Relaxed point defects in Sc4HfN5 (Immm)

Each is one defect in a periodic cell, named by the atoms that it adds and removes. Nearby atoms may have rearranged, and its site needn't be the most stable one. Unless it was free, the lattice is the bulk crystal's, which may come from another functional.

One interstitial F atom (FHf7N35Sc28), relaxed in LDA with the lattice free:
71
Lattice="-3.1511 -8.887 -0.0009 -4.727 2.2226 7.8874 -4.7274 2.2212 -7.8872" pbc="T T T"
N -6.299 -2.221 -6.365
Sc -6.297 -4.436 -6.287
Sc -6.306 -0.043 -6.341
Sc -7.811 -6.626 -4.708
N -7.865 -4.459 -4.739
Sc -7.9 -2.228 -4.719
Sc -4.708 -2.23 -4.719
N -4.523 -0.155 -4.733
F -6.303 1.135 -4.747
N -6.296 -6.656 -3.172
Sc -9.454 -4.443 -3.159
Sc -6.294 -4.432 -3.172
Sc -3.137 -0.02 -3.194
N -9.471 -2.236 -3.143
N -6.302 -2.223 -3.149
N -3.135 -2.248 -3.148
Sc -6.304 -0.043 -3.132
N -6.306 2.372 -2.944
Sc -7.888 -6.65 -1.604
Sc -4.73 -6.658 -1.633
N -4.729 -4.445 -1.556
Sc -7.886 -2.232 -1.613
Sc -4.717 -2.232 -1.611
N -4.745 -0.011 -1.559
N -1.569 -0.001 -1.575
Sc -7.868 2.235 -1.597
N -11.035 -4.425 -1.54
N -7.872 -4.423 -1.536
N -7.867 -0.01 -1.548
N -6.31 -6.649 -0.019
N -3.14 -6.648 -0.021
Hf -3.158 -4.458 -0.013
Hf -9.453 -4.434 0.006
Hf -6.304 -4.445 -0.007
N -9.455 -2.223 -0.002
N -6.306 -2.223 -0.009
N -3.142 -2.229 -0.01
Hf -9.449 -0.012 -0.013
Hf -6.304 -0.003 0.005
Hf -3.146 0.012 -0.025
N -9.47 2.213 0
N -6.297 2.221 0.021
N -1.581 0.143 1.336
N -4.74 -4.461 1.521
N -11.028 -4.436 1.544
N -7.882 -4.443 1.541
N -7.864 -0.022 1.524
N -4.727 0 1.54
Sc -7.886 -6.66 1.595
Sc -4.729 -6.662 1.586
Sc -7.877 -2.226 1.608
Sc -4.738 -2.237 1.612
Sc -7.866 2.207 1.615
N -6.312 -6.671 3.149
N -9.453 -2.231 3.148
N -6.331 -2.23 3.15
Sc -6.313 -4.453 3.167
Sc -9.438 -4.446 3.167
N -3.357 -2.379 3.152
Sc -6.306 -0.013 3.171
Sc -3.218 0.04 3.178
N -6.273 2.216 3.151
Sc -7.884 -6.659 4.71
N -7.88 -4.446 4.722
Sc -7.879 -2.226 4.707
Sc -4.74 -2.242 4.699
N -4.731 0.004 4.717
Sc -6.303 -4.445 6.268
N -6.304 -2.225 6.34
Sc -6.3 -0.006 6.261
Hf -7.881 -6.652 7.869
